Relaxed crystal structures

GdTe3 (Cmcm), relaxed in optB88-vdW:
{"group": "Cmcm", "cell": {"a": 4.341, "b": 25.961, "c": 4.408}, "sites": [["Gd", "4c", 0, 0.1703, 0.25], ["Te", "4c", 0, 0.2949, 0.25], ["Te", "4c", 0, 0.5727, 0.25], ["Te", "4c", 0, 0.9271, 0.25]]}
